Relaxed surfaces of La4Si2FNO8 (P21)

Miller indices refer to the conventional cell with roughly a = 9.4 Å, b = 7.5 Å, c = 7.1 Å, beta = 108.8°. A slab's termination, or an adsorbate's site, needn't be the most stable one. Unless it was free, the lattice is the bulk crystal's, which may come from another functional.

A (10-1) slab (4 F, 16 La, 4 N, 32 O and 8 Si atoms), relaxed in r2SCAN with the first 30 atoms held:
64
Lattice="7.7716 0 0 0 9.6664 0 0 0 27.4069" pbc="T T F"
O 1.021 1.367 11.24
O 7.474 8.643 11.204
N 4.84 1.598 11.431
O 5.673 6.508 11.358
La 1.255 6.453 11.851
Si 0.546 0.063 12.114
La 2.889 2.892 12.091
La 6.775 2.928 12.087
Si 4.432 5.756 12.064
La 5.141 9.033 12.327
N 0.955 4.221 12.747
O 1.787 8.978 12.82
O 4.907 4.452 12.938
O 3.588 6.842 12.974
O 7.209 0.672 13.189
O 0.678 6.707 14.218
O 4.155 0.415 14.424
O 2.898 2.864 14.606
O 6.008 8.024 14.555
F 6.726 2.965 14.748
La 2.606 8.156 14.943
La 0.947 4.353 15.017
Si 7.248 7.232 15.199
Si 3.362 1.498 15.377
La 6.492 0.573 15.633
La 4.832 4.376 15.559
F 2.841 5.765 15.829
O 2.122 0.706 16.021
O 6.783 5.865 15.97
O 0.27 8.314 16.152
O 0.813 3.655 7.827
O 4.051 7.17 8.014
O 6.072 5.046 8.195
O 2.852 0.086 8.292
F 6.871 0.01 8.359
Si 7.358 4.255 8.743
La 2.664 5.308 8.679
La 0.987 1.406 8.839
Si 3.302 8.309 8.921
La 6.34 7.205 9.246
La 4.904 1.399 9.256
F 2.941 2.852 9.378
O 6.877 2.893 9.561
O 2.055 7.496 9.558
O 0.374 5.381 9.671
O 4.536 8.757 9.929
O 3.356 5.166 10.923
O 4.57 2.018 16.325
O 3.382 8.069 17.206
O 7.345 1.95 17.404
O 0.993 4.274 17.525
O 5.795 9.329 17.649
N 4.713 4.432 17.796
Si 4.51 8.621 18.325
La 1.42 9.441 18.317
Si 0.458 2.961 18.386
La 2.825 5.914 18.455
La 6.827 5.89 18.576
La 5.07 2.298 18.65
O 1.652 2.109 19.024
N 1.007 7.149 18.957
O 3.71 0.125 19.119
O 4.878 7.257 19.132
O 7.074 3.557 19.401

A (100) slab (8 F, 32 La, 8 N, 64 O and 16 Si atoms), relaxed in r2SCAN:
128
Lattice="7.0288 0 0 0 15.5433 0 0 0 31.7078" pbc="T T F"
O 2.526 10.376 7.262
O 1.193 3.796 8.065
La 2.064 8.394 8.1
O 1.225 12.536 8.071
O 6.036 1.825 8.156
La 5.996 4.12 8.164
La 2.385 14.778 8.159
O 2.591 1.454 8.361
La 5.934 12.649 8.432
O 4.714 14.955 8.373
O 4.277 8.176 8.528
Si 2.341 11.426 8.473
O 6.278 10.141 8.606
O 3.706 3.977 8.707
O 6.947 7.547 8.704
Si 2.388 3.007 8.777
O 3.58 12.412 8.875
Si 5.848 0.458 8.957
Si 5.758 8.659 9.003
O 0.147 14.997 9.028
O 2.124 10.457 9.829
F 2.359 6.772 10.189
N 5.955 4.692 10.405
O 2.188 2.92 10.451
F 2.445 14.495 10.548
O 5.587 0.83 10.556
O 5.671 8.653 10.663
N 5.913 12.576 10.662
La 3.713 4.786 11.026
La 0.012 6.679 11.314
La 0.036 10.538 11.355
La 3.754 12.573 11.37
La 7.016 2.809 11.541
La 3.265 0.998 11.605
La 3.338 8.589 11.553
La 0.001 14.526 11.631
N 1.211 8.626 12.282
N 1.142 0.908 12.464
F 4.524 2.944 12.5
O 1.45 4.886 12.507
O 4.751 6.602 12.475
F 4.524 10.553 12.472
O 1.453 12.51 12.456
O 4.694 14.482 12.591
O 6.981 10.929 13.905
O 6.957 3.344 13.964
Si 4.662 7.077 14.038
O 3.53 8.271 14.003
Si 1.172 12.046 14.011
O 3.552 0.707 14.061
Si 1.178 4.44 14.061
Si 4.601 14.994 14.144
O 5.964 7.928 14.581
O 2.464 11.235 14.618
O 5.964 0.181 14.71
O 2.414 3.569 14.74
La 1.269 8.875 14.698
La 1.268 1.242 14.856
O 0.874 5.703 15.025
La 4.781 10.227 14.995
O 0.794 13.292 14.96
La 4.774 2.644 15.066
O 4.452 5.877 15.084
O 4.311 13.757 15.13
O 6.726 2.178 16.572
O 3.137 9.548 16.627
O 6.608 9.68 16.6
La 6.275 14.099 16.614
O 3.241 1.669 16.735
La 6.284 6.559 16.689
La 2.743 5.164 16.884
La 2.779 12.732 16.921
O 1.587 7.45 17.028
O 5.114 11.778 16.972
O 1.597 15.12 16.964
O 5.059 4.097 17.11
Si 2.869 0.383 17.64
Si 6.447 3.375 17.605
Si 2.832 8.336 17.645
Si 6.394 10.932 17.59
O 0.504 12.121 17.624
O 0.465 4.631 17.672
O 4.082 7.231 17.721
O 4.089 14.817 17.778
O 6.389 2.833 19.144
F 6.549 14.443 19.143
O 2.54 0.82 19.195
F 6.512 6.839 19.237
O 2.599 8.818 19.19
O 6.265 10.5 19.166
N 2.865 4.812 19.271
N 2.835 12.496 19.35
La 4.02 2.868 20.032
La 0.694 12.482 20.047
La 0.763 4.897 20.162
La 4.036 6.704 20.162
La 0.269 0.903 20.305
La 3.99 14.42 20.3
La 4.007 10.583 20.393
La 0.29 8.702 20.669
N 5.123 0.91 20.999
O 5.423 12.548 21.035
F 1.599 2.807 21.129
O 5.436 4.719 21.142
O 1.837 6.877 21.214
N 5.094 8.587 21.312
F 1.617 10.699 21.487
O 1.88 14.316 21.833
O 3.874 3.322 22.677
Si 5.199 4.327 22.739
Si 5.269 12.553 22.692
O 0.438 0.745 22.786
Si 1.628 6.886 22.886
O 4.033 11.476 22.933
O 0.317 7.86 22.993
O 4.788 14.048 23.076
La 5.11 0.973 23.236
O 1.403 5.306 23.186
Si 1.67 15.289 23.187
O 6.341 3.277 23.298
O 6.694 12.008 23.255
La 1.637 3.085 23.511
La 5.057 7.976 23.543
O 2.788 0.853 23.593
O 5.032 5.684 23.562
O 2.829 7.617 23.645
La 1.88 12.25 23.592
O 1.463 14.25 24.403

A (10-1) slab (8 F, 32 La, 8 N, 64 O and 16 Si atoms), relaxed in r2SCAN with the first 50 atoms held:
128
Lattice="9.6664 0 0 0 15.5433 0 0 0 28.4365" pbc="T T F"
Si 4.322 0.524 12.03
Si 4.322 8.295 12.03
Si 8.254 4.409 12.208
Si 8.254 12.181 12.208
La 1.466 2.939 12.39
La 1.466 10.711 12.39
La 7.33 1.28 12.464
La 7.33 9.051 12.464
F 2.855 4.931 12.659
F 2.855 12.703 12.659
O 2.955 0.988 12.801
O 2.955 8.76 12.801
O 7.462 5.649 12.852
O 7.462 13.421 12.852
O 5.404 7.502 12.983
O 5.404 15.274 12.983
O 8.779 3.208 13.189
O 8.779 10.98 13.189
O 5.148 4.449 14.218
O 5.148 12.22 14.218
O 8.643 0.298 14.433
O 8.643 8.069 14.433
O 1.367 6.751 14.469
O 1.367 14.522 14.469
O 6.508 2.099 14.587
O 6.508 9.871 14.587
N 1.598 2.931 14.66
N 1.598 10.703 14.66
La 6.453 6.516 15.08
La 6.453 14.288 15.08
La 2.928 0.997 15.315
Si 5.756 3.34 15.293
La 2.892 4.882 15.32
Si 0.063 7.226 15.343
La 2.928 8.768 15.315
Si 5.756 11.112 15.293
La 2.892 12.654 15.32
Si 0.063 14.998 15.343
La 9.033 2.631 15.556
La 9.033 10.402 15.556
O 8.978 5.985 16.049
N 4.221 6.817 15.976
O 8.978 13.757 16.049
N 4.221 14.589 15.976
O 4.452 2.865 16.166
O 6.842 4.184 16.203
O 4.452 10.636 16.166
O 6.842 11.955 16.203
O 0.672 0.563 16.417
O 0.672 8.335 16.417
O 2.278 4.551 7.911
O 8.219 14.735 8.089
O 8.247 6.819 8.162
O 5.682 7.85 8.245
O 5.716 0.266 8.311
O 3.465 9.59 8.325
O 3.44 2.028 8.355
N 8.287 2.994 8.406
N 8.202 10.663 8.389
La 3.494 6.603 8.712
La 3.451 15.234 8.651
La 9.598 4.878 8.809
La 9.557 1.162 8.914
La 9.54 8.794 8.887
Si 2.804 3.403 8.958
Si 6.884 7.073 9.023
La 9.056 12.67 9.007
Si 6.935 15.043 9.043
La 6.186 2.684 9.14
La 6.099 10.117 9.062
Si 2.961 10.792 9.183
N 1.367 14.709 9.447
N 1.373 6.97 9.531
O 1.446 10.878 9.625
O 6.286 5.736 9.695
O 4.007 11.877 9.663
O 1.478 2.967 9.83
O 3.943 4.207 9.843
O 6.549 13.654 9.786
O 7.496 0.636 10.118
O 7.415 8.237 10.12
O 3.826 7.09 11.03
O 3.84 14.893 10.978
O 7.146 3.563 11.326
O 7.19 11.362 11.253
O 5.096 1.763 11.373
O 9.594 4.9 11.402
O 5.064 9.559 11.364
O 9.611 12.661 11.429
F 0.076 8.867 11.508
F 0.097 1.032 11.58
La 5.31 12.928 11.722
La 1.456 14.576 11.734
La 5.256 5.115 11.774
La 1.423 6.821 11.806
O 6.677 7.058 17.433
O 6.685 14.869 17.475
O 7.866 9.559 17.584
O 0.603 11.573 17.568
O 0.46 3.425 17.664
O 3.104 12.594 17.713
O 8.058 1.71 17.77
F 3.006 0.969 17.919
O 2.876 4.76 17.865
F 3.001 8.811 18.035
La 8.339 5.408 18.228
La 4.362 6.797 18.177
La 4.426 14.552 18.171
Si 7.139 8.352 18.361
La 8.271 12.959 18.365
Si 7.182 0.543 18.463
Si 1.69 12.356 18.541
La 4.414 2.912 18.589
La 4.409 10.703 18.603
La 0.546 0.952 18.699
Si 1.535 4.157 18.667
O 1.103 13.817 18.927
O 5.697 8.782 19.023
O 5.764 1.084 19.093
F 5.766 4.819 19.073
F 5.719 12.625 19.086
La 0.162 9.664 19.151
O 8.261 7.671 19.327
O 0.702 5.337 19.361
O 8.269 15.347 19.438
O 2.192 2.927 19.54
O 2.217 11.209 19.594
O 8.665 11.281 19.792

A (010) slab (4 F, 16 La, 4 N, 32 O and 8 Si atoms), relaxed in r2SCAN with the first 30 atoms held:
64
Lattice="7.0288 0 0 3.0272 8.7993 0 0 0 30.8478" pbc="T T F"
La 7.797 5.205 12.19
F 7.613 7.749 12.424
La 7.024 0.017 12.473
O 2.272 1.083 12.481
Si 2.408 2.647 12.946
O 2.953 6.307 12.906
O 5.461 5.586 13.172
O 8.122 3.237 13.739
Si 4.183 6.198 14.015
O 3.519 2.575 14.147
La 3.766 0.102 14.416
N 5.887 0.921 14.424
O 4.438 7.747 14.49
La 5.778 3.324 14.725
O 3.851 5.221 15.256
O 7.389 5.165 15.592
La 2.259 3.594 16.076
F 2.443 1.051 16.31
O 7.784 7.716 16.367
La 3.032 8.782 16.359
O 7.103 2.492 16.792
Si 7.648 6.153 16.832
O 4.595 3.213 17.057
O 1.934 5.562 17.625
Si 5.873 2.602 17.901
O 6.537 6.224 18.033
N 4.169 7.878 18.31
La 6.29 8.697 18.302
O 5.618 1.053 18.376
La 4.278 5.475 18.611
O 7.741 4.967 8.011
F 2.299 1.006 8.511
O 6.797 2.209 8.63
O 7.92 7.677 8.585
La 3.005 8.683 8.689
Si 7.772 6.147 9.082
La 1.835 3.324 9.153
O 4.384 3.307 9.487
Si 5.782 2.575 9.877
O 2.02 5.669 10.043
O 6.557 6.249 10.202
N 4.148 7.886 10.42
La 6.361 8.678 10.41
O 5.568 1.065 10.532
O 6.69 3.514 10.868
La 4.319 5.482 10.903
O 2.632 3.606 11.658
O 6.156 3.593 19.125
O 2.677 3.617 19.361
La 7.871 5.274 19.928
O 2.212 1.11 20.202
F 7.584 7.786 20.254
La 3.043 8.739 20.449
Si 2.33 2.692 20.65
O 5.603 5.64 20.724
O 3.058 6.207 20.782
O 7.994 3.323 21.287
O 3.435 2.601 21.828
Si 4.42 6.176 21.777
La 5.676 3.281 22.024
N 5.726 0.973 22.088
O 4.673 7.746 22.097
La 3.657 0.296 22.225
O 4.495 5.127 22.971

A (011) slab (6 F, 24 La, 6 N, 48 O and 12 Si atoms), relaxed in r2SCAN with the first 36 atoms held:
96
Lattice="9.3054 0 0 -2.2866 10.2261 0 0 0 30.1316" pbc="T T F"
F 7.517 2.074 12.067
La 1.847 7.617 12.209
N 0.499 0.171 12.919
La 4.282 4.848 12.871
La 7.004 8.024 13.12
N 6.519 5.651 13.348
O 4.772 2.371 13.564
O 2.715 9.484 13.648
La 2.737 0.517 13.787
O 3.602 7.055 13.936
O 0.094 8.182 13.972
O 2.018 4.789 14.137
La 8.34 1.308 14.236
O -0.523 3.903 14.294
Si 3.733 8.592 14.512
O 5.255 9.192 14.499
O 1.293 2.187 14.85
Si 1 3.797 14.885
Si 4.934 2.645 15.183
O 4.638 4.267 15.373
Si -0.202 8.118 15.604
O 6.482 2.454 15.691
La 7.034 5.084 15.662
O 7.555 7.587 15.714
O 3.903 1.699 15.986
O 3.439 8.376 16.108
O -0.04 9.675 16.126
La 2.886 5.921 16.205
O 0.829 7.178 16.414
O 1.13 4.128 16.492
F 8.807 0.882 16.652
F 5.231 6.393 17.118
La 5.698 8.846 17.072
La 1.847 1.711 17.26
La 1.996 9.168 17.922
N 7.518 4.491 17.97
La 6.629 0.6 8.05
N 0.582 5.917 7.981
La 0.104 3.702 8.246
N 8.631 1.518 8.339
O 4.559 8.396 8.595
O 5.024 5.288 8.66
O 5.907 2.696 8.948
La 2.919 6.255 8.883
La -0.92 7.224 9.048
O 4.4 0.33 9.142
O 2.353 3.833 9.099
O -0.486 9.679 9.33
Si 5.97 4.258 9.409
O 7.533 4.841 9.443
O 1.36 7.99 9.818
Si 1.038 9.603 9.859
Si 4.914 8.562 10.18
O 4.71 10.201 10.435
La 0.113 0.699 10.523
O 6.489 8.331 10.601
Si 2.074 3.755 10.698
O 0.508 3.263 10.797
O 5.668 4.08 11.044
La 5.144 1.633 11.1
O 3.953 7.6 11.065
O 2.305 5.314 11.223
F -0.53 6.79 11.534
O 1.16 9.965 11.477
O 3.041 2.784 11.554
La 7.936 4.515 11.925
La 7.01 2.175 18.07
N 4.261 9.949 18.514
O 2.353 6.733 18.635
La 0.438 4.845 18.703
O 2.717 3.612 18.808
O 0.049 2.3 18.966
O 3.585 1.183 19.09
O -0.225 9.125 19.228
La 6.056 5.662 19.324
O 6.564 8.263 19.453
O 5.3 3.279 19.579
Si 3.738 2.726 19.662
O -0.96 6.482 19.861
Si -1.205 8.109 20.002
Si 2.661 7.032 20.22
O 2.351 8.655 20.427
O 4.244 6.903 20.54
Si -0.166 2.222 20.601
La 4.694 9.391 20.626
O 7.563 1.688 20.794
O -0.144 3.783 21.108
O 1.666 6.141 21.14
La 2.851 0.096 21.212
O 0.841 1.185 21.283
O 3.631 2.526 21.292
O -0.911 8.289 21.611
F 6.622 5.042 21.725
La 5.859 2.767 21.917
La -0.314 5.873 22.079
F 5.335 0.486 22.224
